Relaxed structures from a DFT study of CHCHCHC adsorbed on Ru(0001) precovered with 3.9 N per nm²

They can include metastable forms and reference structures, such as a clean host or a free molecule. Learned potentials proposed many of the starting structures, and made any amorphous part.

A slab (C4H3N4Ru64), relaxed in rev-vdW-DF2 with the first 32 atoms held:
75
Lattice="10.8425 0 0 -5.4212 9.3898 0 0 0 22.5" pbc="T T F"
Ru 0 1.565 6
Ru 2.711 1.565 6
Ru 5.421 1.565 6
Ru 8.132 1.565 6
Ru -1.355 3.912 6
Ru 1.355 3.912 6
Ru 4.066 3.912 6
Ru 6.777 3.912 6
Ru -2.711 6.26 6
Ru 0 6.26 6
Ru 2.711 6.26 6
Ru 5.421 6.26 6
Ru -4.066 8.607 6
Ru -1.355 8.607 6
Ru 1.355 8.607 6
Ru 4.066 8.607 6
Ru 1.355 0.783 8.138
Ru 4.066 0.783 8.138
Ru 6.777 0.783 8.138
Ru 9.487 0.783 8.138
Ru 0 3.13 8.138
Ru 2.711 3.13 8.138
Ru 5.421 3.13 8.138
Ru 8.132 3.13 8.138
Ru -1.355 5.477 8.138
Ru 1.355 5.477 8.138
Ru 4.066 5.477 8.138
Ru 6.777 5.477 8.138
Ru -2.711 7.825 8.138
Ru 0 7.825 8.138
Ru 2.711 7.825 8.138
Ru 5.421 7.825 8.138
Ru -1.343 3.91 10.243
Ru -2.688 6.24 10.245
Ru 4.068 8.593 10.248
Ru 8.129 1.548 10.288
Ru 0.004 1.573 10.276
Ru 2.7 1.585 10.253
Ru 5.412 1.568 10.294
Ru 1.374 3.907 10.286
Ru 4.056 3.908 10.258
Ru 6.785 3.91 10.278
Ru 0.017 6.263 10.258
Ru 2.723 6.274 10.308
Ru 5.422 6.258 10.288
Ru -4.066 8.602 10.302
Ru -1.345 8.594 10.286
Ru 1.361 8.608 10.258
Ru 1.348 5.469 12.32
Ru -2.703 7.787 12.349
Ru 4.076 0.736 12.38
Ru 1.32 0.778 12.379
Ru 6.733 0.849 12.399
Ru 9.528 0.835 12.39
Ru -0.023 3.135 12.408
Ru 5.475 3.12 12.381
Ru 8.085 3.096 12.371
Ru -1.31 5.535 12.441
Ru 4.075 5.518 12.388
Ru 6.801 5.491 12.39
Ru -0.041 7.81 12.385
Ru 5.474 7.794 12.394
Ru 2.655 3.151 12.474
Ru 2.709 7.797 12.474
N 2.7 1.46 13.476
N 4.145 3.968 13.467
N 1.249 8.661 13.485
N 4.18 8.651 13.472
C -1.317 3.905 13.679
C -2.646 6.166 13.877
H -2.754 7.187 14.364
C 8.374 3.823 14.517
C 7.618 5.066 14.588
H 8.202 3.017 15.236
H 6.843 5.203 15.35

A slab (C4H3N4Ru64), relaxed in rev-vdW-DF2 with the first 32 atoms held:
75
Lattice="10.8425 0 0 -5.4212 9.3898 0 0 0 22.5" pbc="T T F"
Ru 0 1.565 6
Ru 2.711 1.565 6
Ru 5.421 1.565 6
Ru 8.132 1.565 6
Ru -1.355 3.912 6
Ru 1.355 3.912 6
Ru 4.066 3.912 6
Ru 6.777 3.912 6
Ru -2.711 6.26 6
Ru 0 6.26 6
Ru 2.711 6.26 6
Ru 5.421 6.26 6
Ru -4.066 8.607 6
Ru -1.355 8.607 6
Ru 1.355 8.607 6
Ru 4.066 8.607 6
Ru 1.355 0.783 8.138
Ru 4.066 0.783 8.138
Ru 6.777 0.783 8.138
Ru 9.487 0.783 8.138
Ru 0 3.13 8.138
Ru 2.711 3.13 8.138
Ru 5.421 3.13 8.138
Ru 8.132 3.13 8.138
Ru -1.355 5.477 8.138
Ru 1.355 5.477 8.138
Ru 4.066 5.477 8.138
Ru 6.777 5.477 8.138
Ru -2.711 7.825 8.138
Ru 0 7.825 8.138
Ru 2.711 7.825 8.138
Ru 5.421 7.825 8.138
Ru 0.021 1.572 10.24
Ru -2.698 6.247 10.247
Ru 2.713 1.561 10.295
Ru 5.434 1.564 10.251
Ru 8.144 1.559 10.287
Ru -1.323 3.908 10.252
Ru 1.333 3.921 10.306
Ru 4.085 3.918 10.279
Ru 6.745 3.914 10.284
Ru 5.415 6.246 10.293
Ru 0.016 6.26 10.258
Ru 2.727 6.253 10.256
Ru -4.054 8.618 10.293
Ru -1.363 8.605 10.283
Ru 1.364 8.617 10.293
Ru 4.067 8.608 10.286
Ru 8.094 3.155 12.346
Ru -0.024 7.815 12.305
Ru 5.433 7.801 12.313
Ru 4.007 0.704 12.4
Ru 6.844 0.746 12.393
Ru 9.44 0.725 12.394
Ru 1.405 0.754 12.41
Ru 2.655 3.111 12.395
Ru -1.331 5.549 12.436
Ru 1.287 5.486 12.396
Ru 6.767 5.487 12.4
Ru -2.73 7.844 12.368
Ru 2.7 7.906 12.382
Ru 5.43 3.113 12.459
Ru -0.005 3.153 12.509
Ru 4.09 5.512 12.467
N 0.01 1.433 13.494
N 5.421 1.415 13.468
N 3.981 3.861 13.5
N 2.612 6.344 13.466
C -1.374 3.974 13.678
C -2.677 6.206 13.876
H -2.788 7.225 14.37
C 8.324 3.859 14.511
C 7.566 5.106 14.575
H 8.153 3.046 15.223
H 6.796 5.247 15.341

A slab (C4H3N4Ru64), relaxed in rev-vdW-DF2 with the first 32 atoms held:
75
Lattice="10.8425 0 0 -5.4212 9.3898 0 0 0 22.5" pbc="T T F"
Ru 0 1.565 6
Ru 2.711 1.565 6
Ru 5.421 1.565 6
Ru 8.132 1.565 6
Ru -1.355 3.912 6
Ru 1.355 3.912 6
Ru 4.066 3.912 6
Ru 6.777 3.912 6
Ru -2.711 6.26 6
Ru 0 6.26 6
Ru 2.711 6.26 6
Ru 5.421 6.26 6
Ru -4.066 8.607 6
Ru -1.355 8.607 6
Ru 1.355 8.607 6
Ru 4.066 8.607 6
Ru 1.355 0.783 8.138
Ru 4.066 0.783 8.138
Ru 6.777 0.783 8.138
Ru 9.487 0.783 8.138
Ru 0 3.13 8.138
Ru 2.711 3.13 8.138
Ru 5.421 3.13 8.138
Ru 8.132 3.13 8.138
Ru -1.355 5.477 8.138
Ru 1.355 5.477 8.138
Ru 4.066 5.477 8.138
Ru 6.777 5.477 8.138
Ru -2.711 7.825 8.138
Ru 0 7.825 8.138
Ru 2.711 7.825 8.138
Ru 5.421 7.825 8.138
Ru -1.349 3.914 10.232
Ru 2.714 6.269 10.242
Ru 1.363 8.596 10.248
Ru 0.03 1.576 10.3
Ru 2.705 1.566 10.253
Ru 5.428 1.558 10.275
Ru 8.13 1.564 10.295
Ru 1.355 3.906 10.284
Ru 4.066 3.91 10.282
Ru 6.798 3.909 10.275
Ru -2.7 6.245 10.278
Ru -0.004 6.258 10.296
Ru 5.4 6.252 10.261
Ru -4.071 8.612 10.262
Ru -1.358 8.604 10.289
Ru 4.052 8.58 10.26
Ru 5.498 3.154 12.322
Ru 6.728 5.467 12.32
Ru 4.122 0.781 12.373
Ru 9.525 0.783 12.353
Ru 6.755 0.858 12.399
Ru 0.021 3.144 12.391
Ru 8.075 3.102 12.394
Ru 2.715 3.175 12.383
Ru 1.353 5.437 12.389
Ru 4.133 5.418 12.397
Ru -1.355 5.554 12.405
Ru -2.686 7.766 12.358
Ru -0.058 7.834 12.402
Ru 5.49 7.788 12.428
Ru 1.346 0.792 12.505
Ru 2.727 7.817 12.539
N -1.36 3.93 13.434
N 2.852 1.645 13.473
N 2.722 6.048 13.517
N 1.2 8.709 13.516
C 4.133 8.607 13.676
C -4.148 8.55 13.91
H -3.187 8.159 14.371
C 10.016 0.227 14.547
C 0.629 0.229 14.626
H 9.392 0.781 15.253
H 1.15 0.812 15.391

A slab (C4H3N4Ru64), relaxed in rev-vdW-DF2 with the first 32 atoms held:
75
Lattice="10.8425 0 0 -5.4212 9.3898 0 0 0 22.5" pbc="T T F"
Ru 0 1.565 6
Ru 2.711 1.565 6
Ru 5.421 1.565 6
Ru 8.132 1.565 6
Ru -1.355 3.912 6
Ru 1.355 3.912 6
Ru 4.066 3.912 6
Ru 6.777 3.912 6
Ru -2.711 6.26 6
Ru 0 6.26 6
Ru 2.711 6.26 6
Ru 5.421 6.26 6
Ru -4.066 8.607 6
Ru -1.355 8.607 6
Ru 1.355 8.607 6
Ru 4.066 8.607 6
Ru 1.355 0.783 8.138
Ru 4.066 0.783 8.138
Ru 6.777 0.783 8.138
Ru 9.487 0.783 8.138
Ru 0 3.13 8.138
Ru 2.711 3.13 8.138
Ru 5.421 3.13 8.138
Ru 8.132 3.13 8.138
Ru -1.355 5.477 8.138
Ru 1.355 5.477 8.138
Ru 4.066 5.477 8.138
Ru 6.777 5.477 8.138
Ru -2.711 7.825 8.138
Ru 0 7.825 8.138
Ru 2.711 7.825 8.138
Ru 5.421 7.825 8.138
Ru 4.066 3.917 10.238
Ru -4.057 8.598 10.244
Ru 0.015 1.56 10.273
Ru 2.698 1.58 10.295
Ru 5.424 1.57 10.281
Ru 8.12 1.56 10.279
Ru -1.34 3.924 10.255
Ru 1.369 3.91 10.277
Ru 6.757 3.905 10.262
Ru -2.683 6.248 10.295
Ru -0.001 6.272 10.257
Ru 2.719 6.259 10.307
Ru 5.42 6.26 10.317
Ru -1.348 8.581 10.314
Ru 1.348 8.612 10.253
Ru 4.083 8.6 10.292
Ru 4.07 0.772 12.318
Ru 9.492 0.805 12.303
Ru 8.07 3.098 12.335
Ru 1.353 0.876 12.386
Ru 6.774 0.858 12.376
Ru 0.031 3.069 12.398
Ru 2.635 3.109 12.416
Ru 5.446 3.094 12.383
Ru 1.377 5.457 12.399
Ru 4.066 5.538 12.417
Ru 6.796 5.451 12.403
Ru -2.681 7.827 12.409
Ru 2.798 7.819 12.4
Ru 5.369 7.803 12.395
Ru -1.375 5.483 12.546
Ru -0.013 7.864 12.477
N 4.057 3.897 13.443
N -4.108 8.68 13.432
N 1.485 8.72 13.474
N 0.138 6.252 13.552
C -1.322 3.717 13.675
C -2.784 5.902 14.036
C 8.379 3.528 14.509
H -2.881 6.842 14.606
C 7.57 4.717 14.655
H 8.242 2.664 15.165
H 6.764 4.748 15.399

A slab (C4H3N4Ru64), relaxed in rev-vdW-DF2 with the first 32 atoms held:
75
Lattice="10.8425 0 0 -5.4212 9.3898 0 0 0 22.5" pbc="T T F"
Ru 0 1.565 6
Ru 2.711 1.565 6
Ru 5.421 1.565 6
Ru 8.132 1.565 6
Ru -1.355 3.912 6
Ru 1.355 3.912 6
Ru 4.066 3.912 6
Ru 6.777 3.912 6
Ru -2.711 6.26 6
Ru 0 6.26 6
Ru 2.711 6.26 6
Ru 5.421 6.26 6
Ru -4.066 8.607 6
Ru -1.355 8.607 6
Ru 1.355 8.607 6
Ru 4.066 8.607 6
Ru 1.355 0.783 8.138
Ru 4.066 0.783 8.138
Ru 6.777 0.783 8.138
Ru 9.487 0.783 8.138
Ru 0 3.13 8.138
Ru 2.711 3.13 8.138
Ru 5.421 3.13 8.138
Ru 8.132 3.13 8.138
Ru -1.355 5.477 8.138
Ru 1.355 5.477 8.138
Ru 4.066 5.477 8.138
Ru 6.777 5.477 8.138
Ru -2.711 7.825 8.138
Ru 0 7.825 8.138
Ru 2.711 7.825 8.138
Ru 5.421 7.825 8.138
Ru 5.409 1.569 10.236
Ru -2.713 6.276 10.24
Ru -0.01 1.579 10.286
Ru 2.726 1.552 10.309
Ru 8.149 1.563 10.297
Ru -1.339 3.907 10.288
Ru 1.344 3.912 10.254
Ru 4.077 3.903 10.278
Ru 6.775 3.909 10.295
Ru 0.008 6.247 10.269
Ru 2.711 6.265 10.293
Ru 5.431 6.254 10.276
Ru -4.075 8.621 10.269
Ru -1.366 8.624 10.261
Ru 1.361 8.612 10.278
Ru 4.052 8.612 10.257
Ru 8.167 3.136 12.327
Ru 4.126 5.444 12.319
Ru 1.409 0.754 12.402
Ru 6.83 0.785 12.385
Ru 2.786 3.124 12.391
Ru 5.419 3.194 12.397
Ru -1.362 5.467 12.391
Ru 1.382 5.54 12.375
Ru 6.765 5.461 12.373
Ru -2.782 7.812 12.434
Ru 0.038 7.757 12.363
Ru 2.643 7.795 12.397
Ru 5.448 7.759 12.377
Ru 4.058 0.772 12.507
Ru 9.454 0.783 12.466
Ru -0.019 3.177 12.467
N 0.078 1.535 13.496
N 5.547 1.644 13.491
N 1.487 3.997 13.468
N 4.054 8.465 13.471
C -1.4 8.56 13.682
C -2.685 6.312 13.861
H 7.317 5.712 14.35
C -0.74 7.619 14.518
C -1.439 6.338 14.573
H 0.043 7.873 15.238
H -1.182 5.598 15.337

A slab (N4Ru64), relaxed in rev-vdW-DF2 with the first 32 atoms held:
68
Lattice="10.8425 0 0 -5.4212 9.3898 0 0 0 22.5" pbc="T T F"
Ru 0 1.565 6
Ru 2.711 1.565 6
Ru 5.421 1.565 6
Ru 8.132 1.565 6
Ru -1.355 3.912 6
Ru 1.355 3.912 6
Ru 4.066 3.912 6
Ru 6.777 3.912 6
Ru -2.711 6.26 6
Ru 0 6.26 6
Ru 2.711 6.26 6
Ru 5.421 6.26 6
Ru -4.066 8.607 6
Ru -1.355 8.607 6
Ru 1.355 8.607 6
Ru 4.066 8.607 6
Ru 1.355 0.783 8.138
Ru 4.066 0.783 8.138
Ru 6.777 0.783 8.138
Ru 9.487 0.783 8.138
Ru 0 3.13 8.138
Ru 2.711 3.13 8.138
Ru 5.421 3.13 8.138
Ru 8.132 3.13 8.138
Ru -1.355 5.477 8.138
Ru 1.355 5.477 8.138
Ru 4.066 5.477 8.138
Ru 6.777 5.477 8.138
Ru -2.711 7.825 8.138
Ru 0 7.825 8.138
Ru 2.711 7.825 8.138
Ru 5.421 7.825 8.138
Ru 2.71 1.56 10.24
Ru -1.351 3.915 10.231
Ru 1.371 8.601 10.247
Ru 0.011 1.566 10.296
Ru 5.425 1.556 10.286
Ru 8.128 1.571 10.296
Ru 1.355 3.899 10.297
Ru 4.07 3.913 10.288
Ru 6.792 3.908 10.271
Ru -2.695 6.247 10.277
Ru 0.002 6.26 10.308
Ru 2.72 6.27 10.252
Ru 5.41 6.262 10.276
Ru -4.056 8.611 10.28
Ru -1.36 8.61 10.281
Ru 4.05 8.589 10.291
Ru 9.531 0.731 12.331
Ru 5.492 3.151 12.331
Ru 6.729 5.505 12.324
Ru -2.704 7.748 12.333
Ru 5.464 7.856 12.334
Ru 1.267 0.735 12.4
Ru 4.083 0.763 12.387
Ru 6.761 0.861 12.401
Ru 0.019 3.114 12.389
Ru 2.703 3.149 12.389
Ru 8.067 3.103 12.395
Ru 1.351 5.429 12.392
Ru 4.154 5.414 12.398
Ru -1.355 5.545 12.411
Ru -0.086 7.824 12.403
Ru 2.752 7.84 12.487
N 2.683 1.542 13.422
N -1.364 3.91 13.43
N 2.758 6.135 13.457
N 1.268 8.678 13.457
